Relaxed structures: CoAl(110) on Al-ended Ti2AlN(0001) (211 MAX structure)

The metal film is strained to fit the substrate, and the learned potential PET-MAD placed it. DFT then relaxed the substrate's upper half and the film's two nearest planes, with the rest of the film rigid.

The substrate's slab alone (22 Al, 22 N and 44 Ti atoms), relaxed in r2SCAN+rVV10:
88
Lattice="4.4564 2.5729 0 -10.3982 12.8645 0 0 0 30.4046" pbc="T T F"
Ti -0.002 1.717 5.5
Ti 2.969 1.717 5.5
Ti -1.487 4.29 5.5
Ti 1.484 4.29 5.5
Ti -2.973 6.863 5.5
Ti -0.002 6.863 5.5
Ti -7.429 9.436 5.5
Ti -4.458 9.436 5.5
Ti -1.487 9.436 5.5
Ti -8.915 12.009 5.5
Ti -5.944 12.009 5.5
N -1.488 2.575 6.629
N 1.483 2.575 6.629
N 4.454 2.575 6.629
N -2.973 5.148 6.629
N -0.002 5.148 6.629
N -4.459 7.721 6.629
N -1.488 7.721 6.629
N -5.944 10.293 6.629
N -2.973 10.294 6.629
N -7.43 12.866 6.629
N -4.459 12.866 6.629
Ti 1.484 0.859 7.791
Ti -0.002 3.432 7.791
Ti 2.969 3.432 7.791
Ti -4.458 6.005 7.791
Ti -1.487 6.005 7.791
Ti 1.484 6.005 7.791
Ti -5.944 8.578 7.791
Ti -2.973 8.578 7.791
Ti -7.429 11.151 7.791
Ti -4.458 11.151 7.791
Ti -5.944 13.723 7.791
Al 0 1.715 10.035
Al 2.971 1.715 10.035
Al -1.485 4.288 10.035
Al 1.486 4.288 10.035
Al -2.971 6.861 10.035
Al 0 6.861 10.035
Al -7.427 9.434 10.035
Al -4.456 9.434 10.035
Al -1.485 9.434 10.035
Al -8.913 12.007 10.035
Al -5.942 12.007 10.035
Ti 1.486 0.858 12.27
Ti 0 3.43 12.27
Ti 2.971 3.431 12.27
Ti -4.456 6.003 12.27
Ti -1.485 6.003 12.27
Ti 1.486 6.003 12.27
Ti -5.942 8.576 12.27
Ti -2.971 8.576 12.27
Ti -7.427 11.149 12.27
Ti -4.456 11.149 12.27
Ti -5.942 13.722 12.27
N 0 0 13.432
N -1.485 2.573 13.432
N 1.486 2.573 13.432
N -2.971 5.146 13.432
N 0 5.146 13.432
N -4.456 7.719 13.432
N -1.485 7.719 13.432
N -5.942 10.292 13.432
N -2.971 10.292 13.432
N -7.427 12.865 13.432
N -4.456 12.865 13.432
Ti 0 1.715 14.613
Ti 2.971 1.715 14.613
Ti -1.485 4.288 14.613
Ti 1.486 4.288 14.613
Ti -2.971 6.861 14.613
Ti 0 6.861 14.613
Ti -7.427 9.434 14.613
Ti -4.456 9.434 14.613
Ti -1.485 9.434 14.613
Ti -8.913 12.007 14.613
Ti -5.942 12.007 14.613
Al 1.486 0.858 16.838
Al 0 3.431 16.838
Al 2.971 3.431 16.838
Al -4.456 6.003 16.838
Al -1.485 6.003 16.838
Al 1.486 6.004 16.838
Al -5.942 8.576 16.838
Al -2.971 8.576 16.838
Al -7.427 11.149 16.838
Al -4.456 11.149 16.838
Al -5.942 13.722 16.838

The strained film alone (28 Al and 28 Co atoms), relaxed in r2SCAN+rVV10:
56
Lattice="4.4564 2.5729 0 -10.3982 12.8645 0 0 0 30.4046" pbc="T T F"
Al -0.001 1.403 19.118
Al 1.697 5.079 19.118
Al -1.061 6.181 19.118
Al -3.82 7.284 19.118
Al -6.579 8.387 19.118
Al -4.881 12.062 19.118
Al -7.64 13.165 19.118
Co 2.229 2.689 19.249
Co -0.529 3.791 19.249
Co -3.288 4.894 19.249
Co -1.59 8.569 19.249
Co -4.349 9.672 19.249
Co -7.108 10.775 19.249
Co -5.41 14.45 19.249
Al 3.606 2.134 21.116
Al 0.847 3.237 21.116
Al -1.912 4.34 21.116
Al -0.214 8.015 21.116
Al -2.973 9.118 21.116
Al -5.731 10.22 21.116
Al -8.49 11.323 21.116
Co 1.379 0.848 21.153
Co -1.38 1.95 21.153
Co 0.318 5.626 21.153
Co -2.441 6.728 21.153
Co -5.2 7.831 21.153
Co -3.502 11.507 21.153
Co -6.261 12.609 21.153
Al 0 1.399 23.077
Co 2.228 2.686 23.077
Co -0.531 3.788 23.077
Co -3.289 4.891 23.077
Al 1.697 5.075 23.077
Al -1.061 6.177 23.077
Al -3.82 7.28 23.077
Al -6.579 8.383 23.077
Co -1.592 8.567 23.077
Co -4.351 9.669 23.077
Co -7.109 10.772 23.077
Al -4.881 12.058 23.077
Al -7.64 13.161 23.077
Co -5.412 14.448 23.077
Co 1.379 0.848 25.069
Co -1.38 1.951 25.069
Al 3.607 2.134 25.069
Al 0.849 3.237 25.069
Al -1.91 4.34 25.069
Co 0.318 5.626 25.069
Co -2.441 6.729 25.069
Co -5.199 7.831 25.069
Al -0.212 8.015 25.069
Al -2.971 9.118 25.069
Al -5.73 10.221 25.069
Al -8.489 11.323 25.069
Co -3.502 11.507 25.069
Co -6.26 12.61 25.069
